Relaxed point defects in SbNaO2 (C2/c)

Each is one defect in a periodic cell, named by the atoms that it adds and removes. Nearby atoms may have rearranged, and its site needn't be the most stable one. Unless it was free, the lattice is the bulk crystal's, which may come from another functional.

Sb in place of one O atom (Na32O63Sb33, charge +1), loosely relaxed in r2SCAN+rVV10:
128
Lattice="10.9834 0 -0.016 3.6948 0 11.5998 1.8474 -16.1751 5.7999" pbc="T T T"
Na 10.745 -1.051 1.427
Na 5.27 -0.996 1.444
Na 2.528 -2.752 1.469
Na 8.018 -2.837 1.453
O 11.77 -6.046 2.627
O 3.456 -5.246 2.622
O 9.004 -5.206 2.613
O 6.243 -5.911 2.721
O 1.112 -2.322 3.184
O 6.601 -2.287 3.165
O 9.356 -1.475 3.164
O 3.854 -1.427 3.18
Sb 7.586 -11.393 4.294
Sb 4.814 -9.703 4.343
Sb 10.325 -9.643 4.311
Na 10.302 -6.328 4.349
Na 2.04 -4.698 4.341
Sb 10.305 -2.752 4.34
Sb 4.809 -2.709 4.347
Sb 2.051 -1.022 4.349
Sb 7.573 -1.023 4.334
Sb 2.068 -11.407 4.367
Na 4.787 -6.355 4.357
Na 7.565 -4.668 4.371
O 5.84 -10.945 5.51
O 11.306 -10.877 5.532
O 8.633 -10.215 5.503
O 3.019 -2.279 5.527
O 8.505 -2.317 5.508
O 11.247 -1.455 5.502
O 5.768 -1.42 5.506
O 3.135 -10.231 5.561
O 8.816 -6.018 6.043
O 3.328 -5.947 6.017
O 6.135 -5.273 6.05
O 6.168 -14.762 6.091
O 11.688 -14.675 6.095
O 8.924 -13.901 6.081
O 3.447 -13.817 6.123
O 11.584 -5.208 6.069
Sb 7.134 -13.478 7.237
Na 4.377 -11.578 7.172
Na 9.826 -11.584 7.151
Na 7.192 -9.846 7.154
Na 12.656 -9.753 7.172
Sb 7.095 -6.554 7.216
Sb 12.608 -6.483 7.201
Sb 4.381 -4.784 7.226
Na 7.1 -2.755 7.24
Na 12.605 -2.837 7.24
Na 9.863 -1.054 7.247
Na 4.356 -0.989 7.246
Sb 4.357 -15.145 7.277
Sb 9.898 -15.142 7.284
Sb 12.621 -13.387 7.273
Sb 9.827 -4.83 7.271
O 8.099 -14.72 8.434
O 5.344 -13.873 8.433
O 10.832 -13.796 8.412
O 5.374 -6.036 8.411
O 13.573 -5.214 8.388
O 13.574 -14.65 8.455
O 10.894 -6.026 8.462
O 8.087 -5.373 8.458
O 5.835 -10.323 8.833
O 3.045 -10.692 8.933
O 8.507 -11.12 9.037
O 11.272 -9.765 9.04
O 5.706 -2.283 8.971
O 11.194 -2.295 8.968
O 2.963 -1.457 8.987
O 8.448 -1.438 8.981
Sb 4.323 -9.531 9.889
Na 6.692 -15.267 10.15
Na 12.162 -15.244 10.145
Na 3.9 -6.312 10.076
Na 6.65 -4.808 10.146
Na 12.12 -4.697 10.149
Sb 3.928 -2.742 10.143
Sb 9.398 -2.723 10.15
Sb 12.163 -1.035 10.145
Na 3.918 -13.44 10.161
Na 9.481 -13.31 10.158
Sb 6.696 -11.561 10.153
Sb 9.202 -9.678 10.221
Na 9.41 -6.36 10.184
Sb 6.654 -1.014 10.154
Sb 12.298 -11.035 10.262
Sb 12.238 -8.187 10.303
O 4.808 -10.895 11.233
O 10.325 -10.883 11.294
O 7.614 -2.288 11.323
O 13.103 -2.339 11.298
O 4.87 -1.464 11.326
O 10.366 -1.445 11.312
O 7.595 -10.288 11.379
O 10.768 -14.669 11.848
O 13.364 -6.188 11.836
O 5.2 -5.45 11.805
O 5.269 -14.752 11.873
O 8.024 -13.844 11.87
O 13.514 -13.819 11.884
O 7.925 -6.038 11.871
O 10.704 -5.279 11.919
Sb 14.437 -15.155 13.025
Sb 8.992 -15.141 13.017
Sb 6.224 -13.47 13.035
Sb 11.713 -13.412 13.045
Sb 14.443 -4.911 12.97
Na 8.96 -11.56 13.088
Na 14.566 -11.638 13.145
Na 6.173 -9.847 13.073
Na 11.569 -9.721 13.111
Sb 6.224 -6.567 13.075
Sb 8.914 -4.778 13.05
Sb 11.617 -6.509 13.181
O 7.184 -14.724 14.211
O 12.661 -14.698 14.212
O 15.403 -13.87 14.187
O 9.917 -13.848 14.197
O 13.001 -10.816 14.662
O 4.723 -10.233 14.743
O 10.181 -10.234 14.714
O 7.502 -10.936 14.757
Na 11.267 -15.249 15.943
Na 8.525 -13.448 15.95
Na 5.789 -15.204 15.972
Na 14.024 -13.541 15.954

Sb in place of one O atom (Na32O63Sb33, charge +3), loosely relaxed in r2SCAN+rVV10:
128
Lattice="10.9834 0 -0.016 3.6948 0 11.5998 1.8474 -16.1751 5.7999" pbc="T T T"
Na 2.495 -2.69 1.42
Na 7.968 -2.696 1.396
Na 5.252 -0.958 1.448
Na 10.742 -1 1.44
O 6.266 -6.112 2.563
O 11.788 -6.102 2.601
O 9.01 -5.507 2.619
O 3.501 -5.428 2.662
O 1.1 -2.368 3.171
O 6.598 -2.325 3.164
O 3.848 -1.484 3.172
O 9.347 -1.513 3.159
Sb 7.559 -11.443 4.337
Sb 10.316 -9.725 4.33
Na 4.801 -6.517 4.334
Na 10.319 -6.514 4.336
Na 2.059 -4.821 4.341
Na 7.576 -4.835 4.329
Sb 4.818 -2.753 4.343
Sb 10.301 -2.791 4.327
Sb 2.055 -1.08 4.344
Sb 7.572 -1.067 4.342
Sb 2.074 -11.457 4.37
Sb 4.808 -9.738 4.36
O 5.826 -10.963 5.548
O 8.62 -10.256 5.522
O 8.525 -2.355 5.51
O 3.033 -2.334 5.518
O 5.777 -1.471 5.507
O 11.263 -1.525 5.5
O 11.297 -10.948 5.553
O 3.12 -10.261 5.567
O 8.834 -6.074 6.04
O 6.124 -5.45 5.98
O 11.601 -5.44 6.023
O 6.164 -14.724 6.098
O 11.677 -14.651 6.101
O 8.922 -13.865 6.117
O 3.44 -13.805 6.149
O 3.341 -6.082 6.098
Na 9.768 -11.632 7.143
Na 12.618 -9.812 7.127
Sb 4.454 -4.803 7.149
Na 4.343 -11.589 7.177
Na 7.184 -9.825 7.157
Sb 9.87 -4.837 7.184
Na 4.373 -0.963 7.24
Na 9.875 -1.021 7.23
Sb 4.362 -15.15 7.273
Sb 9.897 -15.145 7.271
Sb 7.125 -13.48 7.283
Sb 12.622 -13.406 7.305
Sb 7.145 -6.549 7.267
Sb 12.669 -6.432 7.338
Na 7.133 -2.709 7.267
Na 12.654 -2.747 7.273
O 8.09 -14.757 8.445
O 10.829 -13.817 8.432
O 5.428 -5.965 8.437
O 8.109 -5.212 8.376
O 13.604 -5.063 8.385
O 13.568 -14.702 8.457
O 5.341 -13.886 8.453
O 10.92 -5.956 8.485
O 5.819 -10.206 8.876
O 2.999 -10.645 8.963
O 5.715 -2.271 8.982
O 11.205 -2.281 8.975
O 2.969 -1.423 8.978
O 8.454 -1.405 8.968
O 8.495 -10.952 9.057
O 11.317 -9.628 9.066
Sb 4.289 -9.51 9.911
Na 9.431 -13.51 10.147
Na 3.959 -6.081 10.094
Na 9.371 -6.149 10.129
Na 6.665 -4.617 10.13
Na 12.133 -4.463 10.117
Sb 3.933 -2.692 10.147
Sb 9.399 -2.68 10.143
Sb 6.663 -0.977 10.148
Sb 12.163 -0.991 10.135
Na 6.673 -15.322 10.155
Na 12.16 -15.287 10.151
Na 3.929 -13.577 10.175
Sb 6.689 -11.508 10.156
Sb 12.242 -11.035 10.242
Sb 9.124 -9.556 10.297
Sb 12.268 -8.161 10.257
O 4.829 -10.824 11.254
O 10.36 -10.684 11.331
O 7.617 -2.266 11.314
O 13.104 -2.296 11.29
O 4.869 -1.41 11.325
O 10.362 -1.405 11.31
O 7.585 -10.243 11.414
O 10.758 -14.705 11.849
O 13.382 -6.079 11.755
O 7.895 -5.959 11.811
O 5.257 -14.79 11.88
O 8.005 -13.863 11.862
O 13.504 -13.815 11.881
O 5.203 -5.264 11.87
O 10.704 -5.124 11.862
Sb 11.6 -6.485 12.939
Sb 14.418 -15.155 13.039
Sb 8.974 -15.148 13.032
Sb 6.21 -13.487 13.021
Sb 11.694 -13.419 13.024
Sb 6.199 -6.568 12.99
Sb 14.43 -4.901 13.042
Na 8.973 -11.577 13.11
Na 6.174 -9.852 13.124
Sb 8.871 -4.806 13.096
Na 14.581 -11.686 13.17
Na 11.61 -9.822 13.175
O 7.178 -14.709 14.218
O 12.652 -14.663 14.217
O 15.397 -13.87 14.185
O 9.905 -13.834 14.182
O 13.001 -10.908 14.691
O 10.185 -10.259 14.748
O 7.506 -10.975 14.771
O 4.72 -10.276 14.761
Na 5.773 -15.179 15.974
Na 11.266 -15.207 15.953
Na 14.012 -13.487 15.962
Na 8.515 -13.442 15.956

Sb in place of one O atom (Na32O63Sb33, charge -1), loosely relaxed in r2SCAN+rVV10:
128
Lattice="10.9834 0 -0.016 3.6948 0 11.5998 1.8474 -16.1751 5.7999" pbc="T T T"
Na 8.035 -2.832 1.541
Na 2.54 -2.741 1.514
Na 5.297 -0.954 1.511
Na 10.768 -1.005 1.5
O 11.783 -5.904 2.79
O 3.508 -5.277 2.783
O 9.033 -4.937 2.773
O 6.312 -5.851 2.876
O 6.598 -2.28 3.223
O 1.112 -2.232 3.23
O 3.865 -1.442 3.228
O 9.356 -1.429 3.249
Sb 2.074 -11.381 4.131
Sb 7.519 -11.45 4.237
Sb 4.8 -9.674 4.222
Sb 10.278 -9.717 4.163
Sb 4.81 -2.733 4.391
Sb 10.324 -2.698 4.427
Sb 2.086 -0.992 4.411
Sb 7.551 -1.013 4.401
Na 4.825 -6.323 4.488
Na 10.292 -6.294 4.455
Na 2.079 -4.716 4.514
Na 7.565 -4.609 4.515
O 11.272 -11.013 5.3
O 5.757 -10.988 5.384
O 3.066 -10.186 5.367
O 8.58 -10.241 5.396
O 2.998 -2.322 5.559
O 8.5 -2.306 5.567
O 5.759 -1.465 5.576
O 11.254 -1.379 5.569
O 6.162 -14.793 6.034
O 11.682 -14.686 6.069
O 8.956 -13.874 6.068
O 3.451 -13.826 6.125
O 3.352 -5.991 6.178
O 8.808 -6.023 6.162
O 11.603 -5.255 6.207
O 6.146 -5.192 6.217
Na 4.311 -11.569 7.032
Na 9.82 -11.643 7.023
Na 12.527 -9.797 7.007
Na 7.194 -9.914 7.091
Sb 4.358 -15.204 7.219
Sb 9.898 -15.192 7.212
Sb 7.111 -13.521 7.218
Sb 12.604 -13.449 7.311
Na 7.081 -2.768 7.284
Na 12.589 -2.822 7.306
Na 4.342 -0.988 7.283
Na 9.844 -0.971 7.299
Sb 7.075 -6.526 7.36
Sb 12.594 -6.536 7.387
Sb 4.35 -4.772 7.378
Sb 9.836 -4.845 7.395
O 8.072 -14.838 8.343
O 13.571 -14.786 8.409
O 5.356 -14.015 8.434
O 10.85 -13.969 8.446
O 13.581 -5.262 8.545
O 3.02 -10.576 8.624
O 5.769 -10.557 8.591
O 11.007 -10.497 8.591
O 10.898 -6.019 8.583
O 5.407 -5.929 8.592
O 8.137 -5.422 8.607
O 8.402 -11.274 8.862
O 5.687 -2.268 9.003
O 11.175 -2.285 9.01
O 2.942 -1.471 9.025
O 8.444 -1.46 9.014
Sb 4.322 -9.384 9.561
Sb 12.361 -11.088 9.93
Sb 9.393 -9.911 9.909
Na 12.132 -15.294 10.123
Na 6.708 -15.198 10.143
Na 3.9 -13.558 10.125
Na 9.523 -13.241 10.147
Sb 6.605 -11.556 10.072
Sb 3.918 -2.729 10.2
Sb 9.4 -2.736 10.196
Sb 6.659 -1.012 10.177
Sb 12.146 -1.034 10.194
Na 9.522 -6.571 10.336
Na 3.923 -6.255 10.313
Na 6.743 -4.796 10.296
Na 12.143 -4.836 10.297
O 4.87 -10.683 11.019
Sb 12.831 -8.548 10.991
O 10.339 -11.133 11.127
O 7.659 -10.279 11.167
O 7.599 -2.299 11.349
O 13.103 -2.309 11.365
O 10.355 -1.461 11.364
O 4.858 -1.426 11.352
O 5.28 -14.824 11.893
O 10.773 -14.748 11.856
O 13.53 -13.917 11.872
O 8.021 -13.842 11.876
O 7.96 -6.094 12.011
O 13.441 -5.802 12.031
O 10.723 -5.327 12.039
O 5.284 -5.215 12.002
Na 14.463 -11.168 12.776
Na 6.175 -9.727 12.818
Na 8.854 -11.531 12.875
Sb 8.971 -15.142 13.024
Sb 6.175 -13.488 13.039
Sb 11.742 -13.455 12.992
Na 11.48 -10.031 12.974
Sb 14.436 -15.221 13.061
Sb 6.193 -6.494 13.202
Sb 8.965 -4.815 13.155
Sb 14.515 -4.643 13.191
Sb 11.792 -6.404 13.344
O 7.193 -14.703 14.225
O 12.668 -14.73 14.201
O 15.439 -13.992 14.236
O 9.94 -13.892 14.203
O 7.469 -10.791 14.547
O 4.699 -10.195 14.548
O 12.978 -10.956 14.586
O 10.155 -10.278 14.633
Na 11.276 -15.213 15.919
Na 8.53 -13.49 15.942
Na 14.027 -13.36 15.896
Na 5.765 -15.193 15.96

Sb in place of one O atom (Na32O63Sb33, charge +2, atomic moments summing to 0.6 μB), loosely relaxed in r2SCAN+rVV10:
128
Lattice="10.9834 0 -0.016 3.6948 0 11.5998 1.8474 -16.1751 5.7999" pbc="T T T"
Na 7.992 -2.777 1.426
Na 10.737 -1.039 1.428
Na 2.516 -2.718 1.452
Na 5.266 -0.976 1.451
O 11.774 -6.078 2.615
O 8.999 -5.358 2.631
O 3.474 -5.327 2.638
O 6.247 -5.999 2.662
O 1.107 -2.346 3.182
O 6.598 -2.304 3.163
O 9.348 -1.499 3.154
O 3.85 -1.449 3.178
Sb 7.572 -11.418 4.319
Sb 4.815 -9.713 4.35
Sb 10.325 -9.683 4.316
Na 10.308 -6.418 4.346
Na 2.041 -4.736 4.329
Sb 10.3 -2.773 4.332
Sb 4.811 -2.728 4.346
Sb 2.048 -1.047 4.348
Sb 7.575 -1.044 4.332
Sb 2.073 -11.431 4.366
Na 4.789 -6.415 4.351
Na 7.567 -4.729 4.362
O 5.838 -10.945 5.532
O 11.305 -10.912 5.54
O 8.631 -10.235 5.51
O 3.022 -2.303 5.522
O 8.508 -2.338 5.503
O 11.247 -1.486 5.5
O 5.769 -1.436 5.502
O 3.132 -10.247 5.561
O 3.328 -5.991 6.043
O 8.821 -6.04 6.043
O 6.124 -5.342 6.023
O 11.588 -5.296 6.04
O 6.17 -14.743 6.095
O 11.681 -14.659 6.096
O 8.927 -13.871 6.104
O 3.444 -13.812 6.132
Na 9.787 -11.629 7.127
Na 7.194 -9.809 7.148
Na 12.631 -9.768 7.13
Na 4.359 -11.575 7.173
Sb 7.114 -6.551 7.237
Sb 12.629 -6.465 7.241
Sb 4.41 -4.795 7.2
Sb 9.84 -4.828 7.234
Na 12.616 -2.794 7.248
Na 7.106 -2.716 7.248
Na 4.358 -0.981 7.239
Na 9.871 -1.049 7.246
Sb 4.359 -15.146 7.273
Sb 9.899 -15.135 7.28
Sb 7.126 -13.475 7.263
Sb 12.624 -13.393 7.287
O 8.094 -14.734 8.442
O 5.342 -13.88 8.44
O 10.833 -13.8 8.423
O 5.395 -6.014 8.426
O 8.09 -5.303 8.427
O 13.583 -5.173 8.396
O 13.57 -14.676 8.455
O 10.9 -6 8.466
O 3.03 -10.645 8.948
O 5.848 -10.235 8.864
O 8.515 -11.023 9.047
O 5.707 -2.269 8.975
O 11.193 -2.293 8.971
O 2.959 -1.448 8.977
O 8.449 -1.414 8.982
O 11.325 -9.679 9.061
Sb 4.322 -9.517 9.904
Na 12.156 -15.268 10.145
Na 9.379 -6.254 10.149
Na 3.928 -6.197 10.093
Na 6.657 -4.727 10.143
Na 12.112 -4.589 10.129
Sb 3.929 -2.722 10.139
Sb 12.159 -1.025 10.141
Na 6.689 -15.311 10.155
Na 3.931 -13.536 10.167
Na 9.458 -13.406 10.154
Sb 6.699 -11.53 10.152
Sb 12.285 -11.039 10.247
Sb 9.391 -2.703 10.15
Sb 6.652 -0.992 10.154
Sb 9.165 -9.621 10.273
Sb 12.271 -8.164 10.275
O 4.838 -10.856 11.242
O 10.361 -10.78 11.315
O 7.611 -2.273 11.32
O 13.098 -2.333 11.29
O 4.863 -1.442 11.324
O 10.362 -1.43 11.315
O 7.604 -10.276 11.404
O 10.763 -14.667 11.84
O 13.369 -6.159 11.801
O 7.909 -6.012 11.845
O 5.199 -5.369 11.835
O 5.268 -14.767 11.872
O 8.019 -13.836 11.872
O 13.514 -13.812 11.886
O 10.701 -5.24 11.887
Sb 14.429 -15.159 13.027
Sb 8.987 -15.139 13.016
Sb 6.217 -13.477 13.032
Sb 11.708 -13.412 13.04
Sb 6.206 -6.577 13.04
Sb 14.427 -4.916 13.004
Na 8.972 -11.574 13.102
Na 6.183 -9.843 13.101
Sb 11.595 -6.522 13.091
Sb 8.89 -4.794 13.069
Na 14.583 -11.673 13.156
Na 11.611 -9.779 13.152
O 7.185 -14.721 14.21
O 12.656 -14.694 14.206
O 15.404 -13.886 14.19
O 9.916 -13.848 14.192
O 13.006 -10.868 14.677
O 4.724 -10.257 14.747
O 10.188 -10.243 14.732
O 7.508 -10.952 14.764
Na 11.26 -15.233 15.939
Na 5.78 -15.194 15.97
Na 8.522 -13.451 15.95
Na 14.018 -13.528 15.954

Sb in place of one Na atom (Na31O64Sb33, charge +4), loosely relaxed in r2SCAN+rVV10:
128
Lattice="10.9834 0 -0.016 3.6948 0 11.5998 1.8474 -16.1751 5.7999" pbc="T T T"
Na 2.516 -2.807 1.428
Na 5.267 -1.054 1.438
Na 10.758 -1.046 1.429
Na 8.016 -2.798 1.451
O 6.294 -6.045 2.64
O 11.776 -5.973 2.621
O 3.503 -5.303 2.646
O 8.969 -5.21 2.608
O 1.13 -2.328 3.184
O 6.613 -2.319 3.18
O 3.873 -1.462 3.181
O 9.363 -1.469 3.178
Sb 5.095 -9.577 4.216
Na 10.244 -6.276 4.247
Sb 7.684 -11.412 4.285
Na 4.758 -6.341 4.304
Na 2.012 -4.651 4.265
Na 7.503 -4.72 4.321
Sb 4.83 -2.741 4.347
Sb 10.323 -2.737 4.349
Sb 7.581 -1.053 4.342
Sb 2.091 -1.043 4.332
Sb 2.124 -11.298 4.417
Sb 10.252 -9.467 4.374
O 5.881 -10.833 5.479
O 8.651 -10.197 5.533
O 3.031 -2.326 5.514
O 8.533 -2.338 5.518
O 5.779 -1.456 5.522
O 11.268 -1.435 5.504
O 11.345 -10.398 5.904
O 2.953 -10.118 5.855
O 8.763 -6.057 5.985
O 11.604 -5.448 5.954
O 6.164 -14.698 6.058
O 11.657 -14.706 6.069
O 3.417 -13.811 6.087
O 8.918 -13.836 6.102
O 6.062 -5.43 6.05
O 3.312 -6.284 6.164
Sb 4.371 -15.136 7.224
Sb 12.61 -13.443 7.238
Na 4.462 -11.52 7.211
Na 7.119 -9.874 7.245
Sb 12.605 -9.567 7.238
Sb 7.11 -6.635 7.239
Sb 12.599 -6.48 7.232
Sb 9.801 -4.939 7.223
Na 7.111 -2.596 7.236
Na 12.603 -2.574 7.23
Na 4.36 -0.973 7.236
Na 9.866 -0.975 7.247
Sb 9.861 -15.135 7.272
Sb 7.115 -13.447 7.251
Na 9.769 -11.533 7.275
Sb 4.415 -4.939 7.254
O 10.902 -6.285 8.315
O 8.072 -14.697 8.439
O 13.565 -14.701 8.412
O 5.321 -13.848 8.399
O 10.82 -13.814 8.409
O 8.154 -5.426 8.426
O 5.455 -6.056 8.492
O 13.594 -5.448 8.509
O 2.886 -10.398 8.583
O 11.276 -10.125 8.635
O 8.349 -10.827 9.01
O 5.579 -10.196 8.957
O 5.693 -2.329 8.957
O 11.195 -2.317 8.961
O 8.447 -1.463 8.956
O 2.958 -1.428 8.976
Na 12.142 -15.303 10.122
Na 9.388 -13.539 10.144
Sb 12.107 -11.303 10.073
Sb 3.978 -9.475 10.119
Sb 3.904 -2.733 10.126
Sb 9.403 -2.742 10.13
Sb 6.652 -1.053 10.139
Sb 12.137 -1.04 10.147
Na 6.697 -15.318 10.16
Na 3.945 -13.736 10.169
Sb 6.549 -11.403 10.208
Na 3.97 -6.282 10.224
Na 9.449 -6.329 10.176
Na 6.715 -4.711 10.155
Na 12.212 -4.653 10.227
Sb 9.14 -9.578 10.277
O 10.427 -10.828 11.148
O 13.211 -10.09 11.144
O 4.86 -10.772 11.346
O 7.616 -2.328 11.297
O 13.097 -2.326 11.293
O 4.866 -1.467 11.298
O 10.354 -1.461 11.298
O 7.647 -10.204 11.459
O 10.745 -14.676 11.838
O 7.923 -6.036 11.841
O 13.427 -5.982 11.841
O 10.714 -5.308 11.835
O 5.286 -14.746 11.896
O 13.512 -13.854 11.879
O 8.005 -13.8 11.912
O 5.247 -5.209 11.867
Sb 14.453 -15.168 13.037
Sb 8.965 -15.114 13.046
Sb 11.725 -13.447 13.026
Na 8.961 -11.624 13.045
Na 14.456 -11.547 13.042
Na 11.794 -9.736 12.974
Sb 6.188 -6.499 13.034
Sb 11.724 -6.505 13.044
Sb 8.958 -4.837 13.043
Sb 14.446 -4.761 13.029
Sb 6.203 -13.454 13.072
Na 6.125 -9.715 13.123
O 12.642 -14.74 14.199
O 15.404 -13.872 14.204
O 9.923 -13.801 14.183
O 7.187 -14.684 14.255
O 10.279 -10.212 14.634
O 13.065 -10.769 14.748
O 7.495 -10.815 14.941
O 15.695 -10.086 14.931
Na 11.233 -15.306 15.935
Na 13.995 -13.751 15.936
Na 5.79 -15.312 15.969
Na 8.546 -13.541 15.956

Sb in place of one Na atom (Na31O64Sb33, charge +2), loosely relaxed in r2SCAN+rVV10:
128
Lattice="10.9834 0 -0.016 3.6948 0 11.5998 1.8474 -16.1751 5.7999" pbc="T T T"
Na 2.52 -2.832 1.448
Na 8.014 -2.794 1.436
Na 5.268 -1.083 1.439
Na 10.757 -1.089 1.438
O 6.3 -6.022 2.642
O 11.795 -6.009 2.644
O 3.506 -5.261 2.629
O 8.997 -5.301 2.632
O 1.118 -2.338 3.192
O 6.614 -2.295 3.166
O 3.86 -1.477 3.173
O 9.358 -1.444 3.173
Sb 10.369 -9.638 4.314
Sb 4.913 -9.451 4.308
Na 10.307 -6.311 4.345
Na 4.815 -6.21 4.346
Na 2.062 -4.697 4.34
Na 7.572 -4.721 4.335
Sb 10.299 -2.735 4.345
Sb 7.569 -1.015 4.33
Sb 2.12 -11.359 4.444
Sb 7.662 -11.338 4.36
Sb 4.831 -2.73 4.352
Sb 2.072 -1.052 4.351
O 3.035 -2.309 5.53
O 8.514 -2.28 5.519
O 5.768 -1.412 5.496
O 11.263 -1.447 5.502
O 11.374 -10.812 5.559
O 8.691 -10.171 5.555
O 5.769 -10.523 5.769
O 3.192 -10.173 5.829
O 11.61 -14.658 6.013
O 3.376 -14.127 6.017
O 3.339 -5.974 6.048
O 8.827 -5.985 6.046
O 11.618 -5.243 6.041
O 6.162 -14.815 6.084
O 8.864 -13.778 6.107
O 6.136 -5.233 6.058
Sb 4.367 -15.328 7.247
Sb 9.858 -15.077 7.24
Sb 12.689 -13.504 7.194
Na 9.86 -11.549 7.241
Sb 4.369 -11.211 7.244
Na 7.315 -9.587 7.241
Na 12.404 -9.59 7.235
Sb 12.61 -6.467 7.232
Sb 4.37 -4.766 7.245
Sb 9.862 -4.78 7.239
Na 7.116 -2.787 7.238
Na 12.608 -2.788 7.236
Na 9.861 -1.054 7.237
Na 4.37 -1.03 7.243
Sb 7.028 -13.504 7.285
Sb 7.113 -6.466 7.253
O 13.558 -14.813 8.395
O 10.853 -13.779 8.373
O 5.404 -5.965 8.449
O 10.897 -5.981 8.438
O 8.105 -5.239 8.439
O 13.588 -5.23 8.42
O 8.11 -14.653 8.469
O 5.359 -14.126 8.477
O 2.967 -10.528 8.723
O 5.543 -10.172 8.661
O 8.345 -10.81 8.916
O 11.028 -10.17 8.92
O 5.704 -2.306 8.961
O 11.206 -2.277 8.956
O 2.971 -1.415 8.992
O 8.459 -1.447 8.975
Sb 6.616 -11.359 10.046
Na 12.147 -15.325 10.124
Na 3.921 -13.708 10.141
Na 9.416 -13.541 10.144
Sb 12.058 -11.337 10.114
Na 9.413 -6.307 10.137
Na 3.927 -6.209 10.145
Na 12.153 -4.719 10.148
Sb 3.909 -2.73 10.138
Sb 9.423 -2.733 10.133
Sb 6.666 -1.052 10.143
Sb 12.155 -1.016 10.144
Na 6.676 -15.328 10.162
Sb 9.349 -9.637 10.161
Sb 3.823 -9.453 10.181
Na 6.678 -4.695 10.163
O 4.89 -10.757 11.193
O 13.156 -10.074 11.216
O 10.393 -10.926 11.311
O 7.66 -10.245 11.323
O 7.618 -2.34 11.302
O 13.106 -2.3 11.306
O 4.876 -1.476 11.318
O 10.363 -1.44 11.303
O 10.763 -14.675 11.84
O 7.928 -6.011 11.841
O 13.423 -6.026 11.839
O 10.725 -5.297 11.849
O 5.257 -14.725 11.884
O 8.001 -13.835 11.877
O 13.512 -13.818 11.896
O 5.232 -5.262 11.87
Sb 8.969 -15.139 13.019
Sb 6.215 -13.458 13.049
Sb 11.706 -13.426 13.039
Na 14.497 -11.557 13
Na 6.214 -9.801 13.048
Na 11.706 -9.777 13.038
Sb 11.707 -6.533 13.039
Sb 8.971 -4.816 13.035
Sb 14.444 -4.819 13.046
Sb 14.443 -15.137 13.058
Na 8.917 -11.559 13.069
Sb 6.217 -6.508 13.05
O 7.173 -14.729 14.21
O 12.652 -14.674 14.237
O 9.902 -13.825 14.184
O 15.414 -13.839 14.205
O 13.021 -10.927 14.764
O 4.77 -10.246 14.768
O 7.542 -10.757 14.898
O 10.258 -10.074 14.858
Na 5.756 -15.332 15.932
Na 13.997 -13.546 15.941
Na 11.268 -15.322 15.95
Na 8.504 -13.71 15.952
